Relaxed crystal structures

CaLaCo4As4 (P4/mmm), relaxed in r2SCAN:
{"group": "P4/mmm", "cell": {"a": 4.034, "c": 10.32}, "sites": [["Ca", "1a", 0, 0, 0], ["La", "1d", 0.5, 0.5, 0.5], ["Co", "4i", 0, 0.5, 0.2428], ["As", "2g", 0, 0, 0.354], ["As", "2h", 0.5, 0.5, 0.1326]]}

CaLaCo4As4 (P4/mmm), relaxed in PBEsol:
{"group": "P4/mmm", "cell": {"a": 3.954, "c": 10.388}, "sites": [["Ca", "1a", 0, 0, 0], ["La", "1d", 0.5, 0.5, 0.5], ["Co", "4i", 0, 0.5, 0.2413], ["As", "2g", 0, 0, 0.3558], ["As", "2h", 0.5, 0.5, 0.1291]]}

CsPdAs (P21/c), relaxed in r2SCAN:
{"group": "P2_1/c", "cell": {"a": 7.429, "b": 6.984, "c": 7.825, "beta": 115.27}, "sites": [["Cs", "4e", 0.1565, 0.1337, 0.3758], ["Pd", "4e", 0.4423, 0.6195, 0.3406], ["As", "4e", 0.3295, 0.6479, 0.5872]]}

CsPdAs (Immm), relaxed in r2SCAN:
{"group": "Immm", "cell": {"a": 4.432, "b": 7.021, "c": 11.718}, "sites": [["Cs", "4i", 0, 0, 0.2536], ["Pd", "4g", 0, 0.3066, 0], ["As", "4h", 0, 0.3293, 0.5]]}

Y3As2S (Immm), relaxed in r2SCAN:
{"group": "Immm", "cell": {"a": 4.057, "b": 5.728, "c": 12.144}, "sites": [["Y", "2a", 0, 0, 0], ["Y", "4i", 0, 0, 0.3329], ["As", "4j", 0.5, 0, 0.1665], ["S", "2d", 0.5, 0, 0.5]]}
